Relaxed structures from a DFT study of these cases:
- dichlorobis(cyclopentadienyl)hafnium adsorbed on a full inhibitor layer of bis(dimethylamino)dimethylsilane (bound by SiMe2(NMe2)2 + H* → SiC4H12N* + C2H7N; 1.7 per nm²) on amorphous HfO2 with 6.7 OH per nm²
- the reaction O-H* + HfCp2Cl2 → O-Hf(C5H5)2Cl* + HCl (HfCp2Cl2 = dichlorobis(cyclopentadienyl)hafnium) at a full inhibitor layer of bis(dimethylamino)dimethylsilane (bound by SiMe2(NMe2)2 + H* → SiC4H12N* + C2H7N; 1.7 per nm²) on amorphous HfO2 with 6.7 OH per nm²
- the reaction O-H* + HfCp2Cl2 → O-Hf(C5H5)Cl2* + CpH (HfCp2Cl2 = dichlorobis(cyclopentadienyl)hafnium) at a full inhibitor layer of bis(dimethylamino)dimethylsilane (bound by SiMe2(NMe2)2 + H* → SiC4H12N* + C2H7N; 1.7 per nm²) on amorphous HfO2 with 6.7 OH per nm²
- the reaction O-[C4H12NSi]* + HfCp2Cl2 → O-Hf(C5H5)2Cl* + [C4H12NSi]Cl (HfCp2Cl2 = dichlorobis(cyclopentadienyl)hafnium) at a full inhibitor layer of bis(dimethylamino)dimethylsilane (bound by SiMe2(NMe2)2 + H* → SiC4H12N* + C2H7N; 1.7 per nm²) on amorphous HfO2 with 6.7 OH per nm²
- dichlorobis(cyclopentadienyl)hafnium adsorbed on a full inhibitor layer of bis(dimethylamino)dimethylsilane (bound by SiMe2(NMe2)2 + H* → SiC4H12N* + C2H7N; 1.7 per nm²), less one molecule per cell, on amorphous HfO2 with 6.7 OH per nm²
- the reaction O-H* + HfCp2Cl2 → O-Hf(C5H5)2Cl* + HCl (HfCp2Cl2 = dichlorobis(cyclopentadienyl)hafnium) at a full inhibitor layer of bis(dimethylamino)dimethylsilane (bound by SiMe2(NMe2)2 + H* → SiC4H12N* + C2H7N; 1.7 per nm²), less one molecule per cell, on amorphous HfO2 with 6.7 OH per nm²
- the reaction O-H* + HfCp2Cl2 → O-Hf(C5H5)Cl2* + CpH (HfCp2Cl2 = dichlorobis(cyclopentadienyl)hafnium) at a full inhibitor layer of bis(dimethylamino)dimethylsilane (bound by SiMe2(NMe2)2 + H* → SiC4H12N* + C2H7N; 1.7 per nm²), less one molecule per cell, on amorphous HfO2 with 6.7 OH per nm²
- the reaction O-[C4H12NSi]* + HfCp2Cl2 → O-Hf(C5H5)2Cl* + [C4H12NSi]Cl (HfCp2Cl2 = dichlorobis(cyclopentadienyl)hafnium) at a full inhibitor layer of bis(dimethylamino)dimethylsilane (bound by SiMe2(NMe2)2 + H* → SiC4H12N* + C2H7N; 1.7 per nm²), less one molecule per cell, on amorphous HfO2 with 6.7 OH per nm²

They can include metastable forms and reference structures, such as a clean host or a free molecule. Learned potentials proposed many of the starting structures, and made any amorphous part.

A slab (C14Cl2H35Hf29NO63Si), relaxed in r2SCAN+rVV10 with the first 49 atoms held:
145
Lattice="11.0452 0 0 -0.3012 10.8186 0 0 0 30" pbc="T T F"
H 3.936 6.808 6
O 4.147 7.473 6.655
H 0.503 1.544 7.021
H 2.618 3.776 7.005
O 1.034 0.885 7.479
O 1.971 3.436 7.627
H 6.892 8.544 7.691
O 1.544 9.102 7.87
O 9.528 8.735 8.066
Hf 3.057 7.979 8.209
H 4.377 10.627 8.22
O 2.018 6.307 8.3
O 4.565 9.685 8.312
O 6.901 8.257 8.61
Hf -0.088 9.996 8.559
O 10.165 4.413 8.75
Hf 2.333 1.742 8.914
O 4.261 1.958 8.916
Hf 1.026 4.792 8.981
H 6.879 6.044 8.958
O 9.872 0.572 9.287
O 6.962 5.309 9.578
O 7.571 2.533 9.751
Hf 8.725 8.243 9.782
O 1.72 0.124 9.932
Hf 5.617 9.168 10.042
O 1.548 3.061 10.13
Hf 8.717 4.309 10.109
O 3.958 7.954 10.117
Hf 5.618 2.347 10.356
O 9.403 6.454 10.389
O 10.53 9.066 10.431
O 5.564 0.263 10.567
Hf 8.797 1.012 10.78
O 7.66 9.826 10.836
O 0.983 5.385 10.872
O 5.046 4.194 10.951
O 6.887 7.56 10.973
O 9.74 2.813 11.216
Hf 6.206 5.764 11.69
O 1.466 8.172 11.661
Hf 0.733 10.249 11.7
Hf -0.152 6.857 11.828
Hf 0.517 3.438 11.92
O 7.726 4.499 11.956
O 4.279 2.079 12.061
O 6.846 1.814 12.203
Hf 3.387 7.977 12.179
O 5.192 9.052 12.168
O 9.957 0.162 12.266
O 0.982 1.479 12.343
O 4.177 6.113 12.336
O 2.796 10.17 12.539
Hf 5.15 0.301 12.631
O 10.298 5.038 12.599
Hf 7.385 8.703 12.74
Hf 4.028 3.996 12.781
O 9.409 8.093 12.782
O 2.085 3.885 13.161
O 6.744 6.89 13.469
O 6.681 10.458 13.491
Hf 7.478 3.129 13.614
O 5.78 4.257 13.613
O 0.454 9.908 13.732
O 0.391 6.874 13.919
Hf 10.793 1.065 13.991
O -0.07 3.154 14.232
O 3.023 8.117 14.244
O 8.864 1.726 14.254
O 4.402 0.212 14.503
Hf 10.224 5.154 14.585
Hf 10.165 8.592 14.737
O 8.28 4.702 14.807
O 7.958 8.773 14.826
Hf 2.264 10.087 14.76
H 5.788 4.895 14.926
O 3.212 5.204 15.021
Hf 7.913 0.139 15.134
O 1.566 1.222 15.085
O 6.576 1.872 15.107
Hf 1.866 3.323 15.162
O 3.895 2.86 15.255
Hf 7.414 6.705 15.371
Hf 1.945 6.794 15.37
O 9.635 10.523 15.413
O 9.455 6.845 15.621
O 0.747 5.055 15.822
O 5.872 5.337 15.847
O 0.987 8.612 15.868
Hf 4.933 1.335 16.102
O 3.173 10.626 16.681
O 6.264 10.696 16.711
Hf 4.192 4.653 16.813
O 6.584 7.744 16.893
H 6.152 9.751 16.948
H 0.392 0.344 17.24
O 2.344 3.598 17.247
O 2.949 6.452 17.184
H 5.969 7.26 17.461
H 2.863 10.26 17.522
O 5.004 2.788 17.581
H 1.658 4.174 17.606
H 9.295 8.942 17.672
H 7.877 4.46 17.753
H 3.051 6.98 17.985
H 0.334 7.303 18.011
C 0.303 0.644 18.275
H 8.096 6.12 18.345
H 5.426 2.9 18.501
O 5.016 5.422 18.503
C 7.884 5.089 18.649
C 9.605 8.485 18.6
H 9.165 0.438 18.665
H 2.39 1.181 18.83
C 10.688 7.605 18.781
C 10.149 0.697 19.027
C 1.356 1.084 19.119
H 8.716 4.777 19.286
Cl 2.441 9.04 19.38
Si 6.231 5.044 19.509
H 7.903 2.651 19.78
C 8.976 8.67 19.862
N 5.936 3.358 19.986
Hf 0.178 9.707 20.028
H 8.104 9.278 20.053
C 10.742 7.247 20.15
C 10.468 1.115 20.34
C 0.82 1.364 20.388
H 6.743 1.461 20.385
C 7.039 2.516 20.429
H 3.912 3.746 20.397
H 0.444 6.621 20.615
H 4.422 2.077 20.698
H 6.384 7.202 20.673
C 4.728 3.127 20.777
C 9.669 7.886 20.81
C 6.199 6.172 20.987
H 9.779 1.219 21.165
H 1.374 1.669 21.261
H 7.345 2.73 21.464
H 5.226 6.151 21.483
H 6.964 5.908 21.722
H 4.876 3.357 21.84
H 9.455 7.835 21.865
Cl 0.58 9.74 22.39

A slab (C4H25Hf28NO63Si), relaxed in r2SCAN+rVV10 with the first 49 atoms held:
122
Lattice="11.0452 0 0 -0.3012 10.8186 0 0 0 30" pbc="T T F"
H 3.936 6.808 6
O 4.147 7.473 6.655
H 0.503 1.544 7.021
H 2.618 3.776 7.005
O 1.034 0.885 7.479
O 1.971 3.436 7.627
H 6.892 8.544 7.691
O 1.544 9.102 7.87
O 9.528 8.735 8.066
Hf 3.057 7.979 8.209
H 4.377 10.627 8.22
O 2.018 6.307 8.3
O 4.565 9.685 8.312
O 6.901 8.257 8.61
Hf -0.088 9.996 8.559
O 10.165 4.413 8.75
Hf 2.333 1.742 8.914
O 4.261 1.958 8.916
Hf 1.026 4.792 8.981
H 6.879 6.044 8.958
O 9.872 0.572 9.287
O 6.962 5.309 9.578
O 7.571 2.533 9.751
Hf 8.725 8.243 9.782
O 1.72 0.124 9.932
Hf 5.617 9.168 10.042
O 1.548 3.061 10.13
Hf 8.717 4.309 10.109
O 3.958 7.954 10.117
Hf 5.618 2.347 10.356
O 9.403 6.454 10.389
O 10.53 9.066 10.431
O 5.564 0.263 10.567
Hf 8.797 1.012 10.78
O 7.66 9.826 10.836
O 0.983 5.385 10.872
O 5.046 4.194 10.951
O 6.887 7.56 10.973
O 9.74 2.813 11.216
Hf 6.206 5.764 11.69
O 1.466 8.172 11.661
Hf 0.733 10.249 11.7
Hf -0.152 6.857 11.828
Hf 0.517 3.438 11.92
O 7.726 4.499 11.956
O 4.279 2.079 12.061
O 6.846 1.814 12.203
Hf 3.387 7.977 12.179
O 5.192 9.052 12.168
O 9.958 0.163 12.263
O 0.983 1.479 12.341
O 4.175 6.114 12.331
O 2.795 10.177 12.546
Hf 5.152 0.299 12.636
O 10.298 5.04 12.599
Hf 7.389 8.703 12.74
Hf 4.03 3.997 12.779
O 9.411 8.092 12.79
O 2.086 3.889 13.155
O 6.745 6.888 13.466
O 6.693 10.461 13.483
Hf 7.485 3.129 13.606
O 5.784 4.262 13.606
O 0.453 9.905 13.731
O 0.393 6.872 13.923
Hf 10.791 1.063 13.991
O -0.069 3.156 14.228
O 3.018 8.108 14.243
O 8.865 1.729 14.257
O 4.435 0.14 14.528
Hf 10.226 5.156 14.584
O 8.283 4.703 14.804
Hf 10.162 8.599 14.752
O 7.951 8.77 14.827
Hf 2.255 10.086 14.761
H 5.798 4.893 14.907
O 3.207 5.201 15.019
Hf 7.913 0.135 15.136
O 1.573 1.226 15.071
O 6.569 1.874 15.086
Hf 1.864 3.324 15.149
O 3.902 2.858 15.228
Hf 7.418 6.708 15.367
Hf 1.934 6.801 15.376
O 9.631 10.523 15.396
O 9.457 6.845 15.624
O 0.748 5.05 15.825
O 5.877 5.331 15.834
O 0.999 8.617 15.867
Hf 4.932 1.342 16.083
O 3.113 10.694 16.708
O 6.242 10.703 16.696
Hf 4.201 4.645 16.787
O 6.581 7.724 16.898
H 6.141 9.764 16.952
O 2.35 3.588 17.238
O 2.976 6.439 17.179
H 5.964 7.224 17.448
H 2.497 10.782 17.441
O 5.013 2.789 17.569
H 1.672 4.189 17.571
H 7.886 4.361 17.698
H 3.151 6.927 17.987
H 8.123 6.044 18.211
H 5.426 2.896 18.488
O 5.03 5.429 18.487
C 7.905 5.031 18.564
H 8.738 4.739 19.208
Si 6.269 5.041 19.456
H 7.901 2.609 19.763
N 5.958 3.377 19.984
C 7.052 2.529 20.44
H 3.952 3.819 20.419
H 6.73 1.482 20.451
H 6.527 7.22 20.58
H 4.427 2.148 20.745
C 4.759 3.19 20.797
C 6.318 6.2 20.914
H 5.361 6.214 21.441
H 7.389 2.783 21.455
H 7.095 5.92 21.63
H 4.931 3.438 21.854

A slab (C4H25Hf28NO63Si), relaxed in r2SCAN+rVV10 with the first 49 atoms held:
122
Lattice="11.0452 0 0 -0.3012 10.8186 0 0 0 30" pbc="T T F"
H 3.936 6.808 6
O 4.147 7.473 6.655
H 0.503 1.544 7.021
H 2.618 3.776 7.005
O 1.034 0.885 7.479
O 1.971 3.436 7.627
H 6.892 8.544 7.691
O 1.544 9.102 7.87
O 9.528 8.735 8.066
Hf 3.057 7.979 8.209
H 4.377 10.627 8.22
O 2.018 6.307 8.3
O 4.565 9.685 8.312
O 6.901 8.257 8.61
Hf -0.088 9.996 8.559
O 10.165 4.413 8.75
Hf 2.333 1.742 8.914
O 4.261 1.958 8.916
Hf 1.026 4.792 8.981
H 6.879 6.044 8.958
O 9.872 0.572 9.287
O 6.962 5.309 9.578
O 7.571 2.533 9.751
Hf 8.725 8.243 9.782
O 1.72 0.124 9.932
Hf 5.617 9.168 10.042
O 1.548 3.061 10.13
Hf 8.717 4.309 10.109
O 3.958 7.954 10.117
Hf 5.618 2.347 10.356
O 9.403 6.454 10.389
O 10.53 9.066 10.431
O 5.564 0.263 10.567
Hf 8.797 1.012 10.78
O 7.66 9.826 10.836
O 0.983 5.385 10.872
O 5.046 4.194 10.951
O 6.887 7.56 10.973
O 9.74 2.813 11.216
Hf 6.206 5.764 11.69
O 1.466 8.172 11.661
Hf 0.733 10.249 11.7
Hf -0.152 6.857 11.828
Hf 0.517 3.438 11.92
O 7.726 4.499 11.956
O 4.279 2.079 12.061
O 6.846 1.814 12.203
Hf 3.387 7.977 12.179
O 5.192 9.052 12.168
O 9.971 0.174 12.259
O 1 1.49 12.353
O 4.179 6.12 12.351
O 2.789 10.187 12.55
Hf 5.155 0.297 12.628
O 10.291 5.045 12.598
Hf 7.382 8.701 12.743
Hf 4.041 3.957 12.821
O 9.406 8.104 12.794
O 2.074 3.984 13.151
O 6.744 6.896 13.47
O 6.699 10.47 13.481
Hf 7.501 3.151 13.586
O 5.813 4.303 13.601
O 0.451 9.915 13.735
O 0.385 6.892 13.922
Hf 10.792 1.071 13.995
O -0.065 3.163 14.212
O 3.001 8.115 14.245
O 8.866 1.738 14.263
O 4.467 0.071 14.531
Hf 10.237 5.168 14.582
Hf 10.149 8.611 14.75
O 8.292 4.711 14.82
O 7.938 8.775 14.841
Hf 2.255 10.083 14.759
O 3.885 2.809 14.913
H 5.795 4.883 14.932
Hf 7.906 0.149 15.136
O 1.553 1.243 15.098
O 6.569 1.913 15.059
Hf 1.863 3.339 15.12
O 3.217 5.231 15.112
Hf 7.435 6.702 15.374
Hf 1.908 6.822 15.389
O 9.621 10.532 15.398
O 9.471 6.852 15.625
O 0.769 5.058 15.798
O 5.879 5.323 15.859
O 0.994 8.64 15.876
Hf 4.894 1.423 15.967
O 3.103 10.765 16.697
O 6.225 10.808 16.702
Hf 4.183 4.806 16.863
O 6.711 7.626 16.996
H 6.087 9.901 17.023
O 2.433 3.549 17.188
O 2.982 6.576 17.203
H 2.492 10.788 17.437
O 4.943 2.869 17.496
H 8.107 2.926 17.625
H 7.628 4.612 17.555
H 6.129 7.136 17.591
H 2.709 2.775 17.686
H 3.059 7.076 18.017
H 5.683 3.016 18.192
C 7.923 3.815 18.238
O 5.053 5.522 18.556
H 8.86 4.097 18.734
N 6.844 3.556 19.197
H 7.763 6.679 19.408
H 7.478 1.589 19.558
Si 5.983 4.997 19.778
C 7.213 2.489 20.122
C 7.204 6.311 20.271
H 8.077 2.757 20.748
H 6.692 7.169 20.716
H 6.377 2.244 20.775
H 4.26 3.645 20.934
H 7.919 5.934 21.007
C 4.926 4.464 21.215
H 4.299 5.302 21.526
H 5.51 4.148 22.083

A slab (C14ClH34Hf29NO63Si), relaxed in r2SCAN+rVV10 with the first 49 atoms held:
143
Lattice="11.0452 0 0 -0.3012 10.8186 0 0 0 30" pbc="T T F"
H 3.936 6.808 6
O 4.147 7.473 6.655
H 0.503 1.544 7.021
H 2.618 3.776 7.005
O 1.034 0.885 7.479
O 1.971 3.436 7.627
H 6.892 8.544 7.691
O 1.544 9.102 7.87
O 9.528 8.735 8.066
Hf 3.057 7.979 8.209
H 4.377 10.627 8.22
O 2.018 6.307 8.3
O 4.565 9.685 8.312
O 6.901 8.257 8.61
Hf -0.088 9.996 8.559
O 10.165 4.413 8.75
Hf 2.333 1.742 8.914
O 4.261 1.958 8.916
Hf 1.026 4.792 8.981
H 6.879 6.044 8.958
O 9.872 0.572 9.287
O 6.962 5.309 9.578
O 7.571 2.533 9.751
Hf 8.725 8.243 9.782
O 1.72 0.124 9.932
Hf 5.617 9.168 10.042
O 1.548 3.061 10.13
Hf 8.717 4.309 10.109
O 3.958 7.954 10.117
Hf 5.618 2.347 10.356
O 9.403 6.454 10.389
O 10.53 9.066 10.431
O 5.564 0.263 10.567
Hf 8.797 1.012 10.78
O 7.66 9.826 10.836
O 0.983 5.385 10.872
O 5.046 4.194 10.951
O 6.887 7.56 10.973
O 9.74 2.813 11.216
Hf 6.206 5.764 11.69
O 1.466 8.172 11.661
Hf 0.733 10.249 11.7
Hf -0.152 6.857 11.828
Hf 0.517 3.438 11.92
O 7.726 4.499 11.956
O 4.279 2.079 12.061
O 6.846 1.814 12.203
Hf 3.387 7.977 12.179
O 5.192 9.052 12.168
O 9.98 0.177 12.256
O 4.176 6.129 12.346
O 1.011 1.493 12.356
O 10.3 5.04 12.609
O 2.782 10.199 12.581
Hf 5.16 0.31 12.665
Hf 7.385 8.71 12.731
Hf 4.041 3.951 12.831
O 9.412 8.103 12.783
O 2.071 4.003 13.159
O 6.76 6.91 13.46
O 6.688 10.468 13.483
Hf 7.489 3.157 13.6
O 5.814 4.334 13.597
O 0.445 9.906 13.711
O 0.384 6.897 13.922
Hf 10.806 1.079 13.992
O 8.888 1.759 14.239
O -0.031 3.155 14.247
O 3.016 8.108 14.228
O 4.431 0.056 14.617
Hf 10.247 5.16 14.594
Hf 10.146 8.61 14.734
Hf 2.239 10.081 14.693
O 3.886 2.785 14.84
O 8.301 4.72 14.823
O 7.967 8.794 14.815
H 5.789 4.96 14.905
O 6.576 1.897 15.02
Hf 7.916 0.181 15.12
O 1.594 1.197 15.105
Hf 1.908 3.344 15.141
O 3.24 5.237 15.125
Hf 7.448 6.742 15.358
Hf 1.923 6.814 15.371
O 9.64 10.545 15.382
O 9.489 6.864 15.634
O 0.787 5.066 15.804
O 5.878 5.432 15.817
O 1.036 8.669 15.846
Hf 4.881 1.478 16.032
O 6.571 0.007 16.686
Hf 4.237 4.9 16.899
O 6.688 7.747 16.922
H 0.668 0.208 16.987
H 6.165 9.9 16.974
O 3.567 0.408 17.229
O 2.546 3.586 17.168
O 2.954 6.641 17.199
O 5.173 3.067 17.374
H 7.728 4.46 17.48
H 6.174 7.237 17.564
H 2.72 2.905 17.834
H 8.199 2.824 17.907
H 3.005 7.164 17.999
H 4.591 8.622 18.009
C 0.716 0.081 18.055
H 5.785 3.186 18.18
C 8.004 3.821 18.321
H 0.607 8.7 18.269
O 5.116 5.687 18.536
C 0.57 9.67 18.741
H 0.643 2.172 18.801
H 8.936 4.195 18.767
C 0.705 1.113 19.007
H 8.07 6.739 18.951
C 4.41 9.051 18.984
H 5.87 10.726 19.048
Hf 3.009 0.062 19.072
N 6.903 3.749 19.286
C 5.092 10.159 19.535
Si 6.164 5.307 19.724
H 2.75 7.801 19.83
H 7.424 1.81 19.903
C 7.495 6.603 19.868
C 3.432 8.634 19.92
Cl 3.496 2.287 19.975
H 7.054 7.573 20.116
C 0.585 9.952 20.133
C 0.811 0.525 20.299
C 7.198 2.787 20.344
H 8.191 6.34 20.671
C 4.548 10.414 20.813
H 8.068 3.082 20.949
H 0.671 9.223 20.924
H 6.335 2.674 20.998
C 3.524 9.481 21.055
H 0.854 1.061 21.234
H 4.513 4.392 21.35
C 5.293 5.153 21.357
H 5.141 0.396 21.473
H 4.825 6.116 21.58
H 2.912 9.425 21.942
H 5.987 4.931 22.171

A slab (C4H25Hf28NO63Si), relaxed in r2SCAN+rVV10 with the first 49 atoms held:
122
Lattice="11.0452 0 0 -0.3012 10.8186 0 0 0 30" pbc="T T F"
H 3.936 6.808 6
O 4.147 7.473 6.655
H 0.503 1.544 7.021
H 2.618 3.776 7.005
O 1.034 0.885 7.479
O 1.971 3.436 7.627
H 6.892 8.544 7.691
O 1.544 9.102 7.87
O 9.528 8.735 8.066
Hf 3.057 7.979 8.209
H 4.377 10.627 8.22
O 2.018 6.307 8.3
O 4.565 9.685 8.312
O 6.901 8.257 8.61
Hf -0.088 9.996 8.559
O 10.165 4.413 8.75
Hf 2.333 1.742 8.914
O 4.261 1.958 8.916
Hf 1.026 4.792 8.981
H 6.879 6.044 8.958
O 9.872 0.572 9.287
O 6.962 5.309 9.578
O 7.571 2.533 9.751
Hf 8.725 8.243 9.782
O 1.72 0.124 9.932
Hf 5.617 9.168 10.042
O 1.548 3.061 10.13
Hf 8.717 4.309 10.109
O 3.958 7.954 10.117
Hf 5.618 2.347 10.356
O 9.403 6.454 10.389
O 10.53 9.066 10.431
O 5.564 0.263 10.567
Hf 8.797 1.012 10.78
O 7.66 9.826 10.836
O 0.983 5.385 10.872
O 5.046 4.194 10.951
O 6.887 7.56 10.973
O 9.74 2.813 11.216
Hf 6.206 5.764 11.69
O 1.466 8.172 11.661
Hf 0.733 10.249 11.7
Hf -0.152 6.857 11.828
Hf 0.517 3.438 11.92
O 7.726 4.499 11.956
O 4.279 2.079 12.061
O 6.846 1.814 12.203
Hf 3.387 7.977 12.179
O 5.192 9.052 12.168
O 9.958 0.164 12.263
O 0.983 1.479 12.341
O 4.174 6.114 12.333
O 2.795 10.178 12.547
Hf 5.152 0.299 12.636
O 10.296 5.039 12.596
Hf 7.386 8.699 12.741
Hf 4.029 3.997 12.78
O 9.41 8.092 12.795
O 2.085 3.893 13.154
O 6.738 6.889 13.464
O 6.694 10.46 13.485
Hf 7.485 3.129 13.605
O 5.785 4.26 13.604
O 0.453 9.905 13.73
O 0.397 6.869 13.919
Hf 10.79 1.062 13.99
O -0.07 3.155 14.224
O 3.02 8.11 14.243
O 8.864 1.729 14.263
O 4.44 0.136 14.53
Hf 10.231 5.154 14.581
O 8.286 4.704 14.809
Hf 10.164 8.599 14.754
O 7.942 8.764 14.837
Hf 2.256 10.089 14.76
H 5.794 4.897 14.898
O 3.206 5.203 15.018
Hf 7.911 0.134 15.137
O 1.569 1.224 15.073
O 6.568 1.873 15.084
Hf 1.863 3.324 15.146
O 3.896 2.857 15.213
Hf 7.433 6.704 15.369
Hf 1.934 6.802 15.374
O 9.628 10.521 15.395
O 9.47 6.841 15.622
O 0.75 5.045 15.824
O 5.874 5.338 15.824
O 0.999 8.619 15.864
Hf 4.926 1.355 16.081
O 3.115 10.702 16.708
O 6.252 10.73 16.716
Hf 4.204 4.66 16.789
O 6.685 7.632 16.982
H 6.15 9.809 17.019
O 2.367 3.578 17.231
O 2.967 6.447 17.178
H 2.503 10.789 17.444
H 6.087 7.121 17.546
O 5.045 2.815 17.556
H 1.69 4.163 17.592
H 7.564 4.582 17.573
H 8.207 2.966 17.819
H 3.153 6.943 17.977
H 5.726 2.989 18.289
C 7.927 3.891 18.336
O 5.023 5.451 18.483
H 8.827 4.313 18.802
N 6.868 3.624 19.31
H 7.607 6.792 19.475
H 7.641 1.742 19.823
Si 5.892 5.027 19.782
C 7.305 2.661 20.314
C 6.995 6.433 20.306
H 6.403 7.281 20.661
H 8.141 3.038 20.921
H 4.21 3.587 20.885
H 6.482 2.406 20.98
H 7.662 6.133 21.119
C 4.777 4.478 21.168
H 4.056 5.27 21.381
H 5.313 4.264 22.095

A slab (C14Cl2H35Hf29NO63Si), relaxed in r2SCAN+rVV10 with the first 49 atoms held:
145
Lattice="11.0452 0 0 -0.3012 10.8186 0 0 0 30" pbc="T T F"
H 3.936 6.808 6
O 4.147 7.473 6.655
H 0.503 1.544 7.021
H 2.618 3.776 7.005
O 1.034 0.885 7.479
O 1.971 3.436 7.627
H 6.892 8.544 7.691
O 1.544 9.102 7.87
O 9.528 8.735 8.066
Hf 3.057 7.979 8.209
H 4.377 10.627 8.22
O 2.018 6.307 8.3
O 4.565 9.685 8.312
O 6.901 8.257 8.61
Hf -0.088 9.996 8.559
O 10.165 4.413 8.75
Hf 2.333 1.742 8.914
O 4.261 1.958 8.916
Hf 1.026 4.792 8.981
H 6.879 6.044 8.958
O 9.872 0.572 9.287
O 6.962 5.309 9.578
O 7.571 2.533 9.751
Hf 8.725 8.243 9.782
O 1.72 0.124 9.932
Hf 5.617 9.168 10.042
O 1.548 3.061 10.13
Hf 8.717 4.309 10.109
O 3.958 7.954 10.117
Hf 5.618 2.347 10.356
O 9.403 6.454 10.389
O 10.53 9.066 10.431
O 5.564 0.263 10.567
Hf 8.797 1.012 10.78
O 7.66 9.826 10.836
O 0.983 5.385 10.872
O 5.046 4.194 10.951
O 6.887 7.56 10.973
O 9.74 2.813 11.216
Hf 6.206 5.764 11.69
O 1.466 8.172 11.661
Hf 0.733 10.249 11.7
Hf -0.152 6.857 11.828
Hf 0.517 3.438 11.92
O 7.726 4.499 11.956
O 4.279 2.079 12.061
O 6.846 1.814 12.203
Hf 3.387 7.977 12.179
O 5.192 9.052 12.168
O 9.97 0.164 12.257
O 0.998 1.476 12.341
O 4.182 6.115 12.339
O 2.799 10.165 12.543
Hf 5.16 0.301 12.63
O 10.295 5.051 12.605
Hf 7.388 8.709 12.743
Hf 4.044 3.989 12.78
O 9.405 8.099 12.783
O 2.101 3.903 13.142
O 6.746 6.889 13.468
O 6.689 10.465 13.497
Hf 7.49 3.135 13.605
O 5.787 4.266 13.619
O 0.458 9.904 13.734
O 0.373 6.889 13.936
Hf 10.801 1.067 13.991
O 8.872 1.731 14.229
O -0.052 3.164 14.166
O 3.01 8.105 14.243
O 4.407 0.197 14.503
Hf 10.21 5.154 14.594
Hf 10.153 8.592 14.746
Hf 2.265 10.075 14.746
O 8.26 4.713 14.79
O 7.96 8.777 14.829
H 5.789 4.846 14.966
Hf 7.929 0.151 15.14
O 1.575 1.235 15.091
O 6.591 1.891 15.11
Hf 1.864 3.337 15.119
O 3.2 5.191 15.054
O 3.907 2.861 15.227
Hf 7.379 6.7 15.363
Hf 1.925 6.802 15.397
O 9.643 10.527 15.392
O 9.425 6.847 15.632
O 0.762 5.065 15.792
O 5.864 5.281 15.892
O 0.997 8.622 15.886
Hf 4.95 1.336 16.076
O 6.357 7.813 16.713
O 3.192 10.604 16.684
O 6.234 10.683 16.672
Hf 4.164 4.614 16.82
H 6.098 9.723 16.847
Cl 9.965 2.917 17.204
O 2.98 6.446 17.184
O 2.29 3.509 17.261
H 5.71 7.348 17.257
H 8.481 9.039 17.463
H 2.792 10.368 17.523
O 4.976 2.745 17.608
H 7.927 4.844 17.673
H 1.142 0.236 17.777
H 2.979 6.795 18.078
H 7.83 6.522 18.287
H 5.53 2.895 18.444
H -0.042 8.924 18.424
Hf 0.892 3.174 18.525
O 4.938 5.351 18.549
H 10.266 7.357 18.505
C 8.836 8.961 18.479
C 7.831 5.465 18.569
C 1.145 0.747 18.732
C 10.156 8.388 18.871
H 3.276 1.37 19.014
H 8.721 5.306 19.183
H 10.036 0.695 19.264
C 2.259 1.344 19.378
H 8.233 2.94 19.402
C -0.009 1.019 19.509
Si 6.249 5.113 19.474
C 8.142 9.28 19.59
H 7.141 9.693 19.613
Cl 0.726 5.161 19.792
N 6.236 3.383 19.88
H 7.317 1.59 20.076
C 7.482 2.672 20.143
C 10.132 8.446 20.363
C 1.778 2.016 20.529
C 0.377 1.806 20.608
H 4.278 3.55 20.598
H 4.977 1.926 20.739
C 5.193 2.997 20.823
H 6.214 7.202 20.768
C 8.951 8.962 20.763
C 6.136 6.142 21.022
H -0.106 8.106 20.995
H 7.881 2.887 21.146
H 2.365 2.591 21.227
H 10.768 2.213 21.366
H 5.19 5.99 21.547
H 6.952 5.915 21.713
H 8.64 9.12 21.787
H 5.474 3.203 21.865
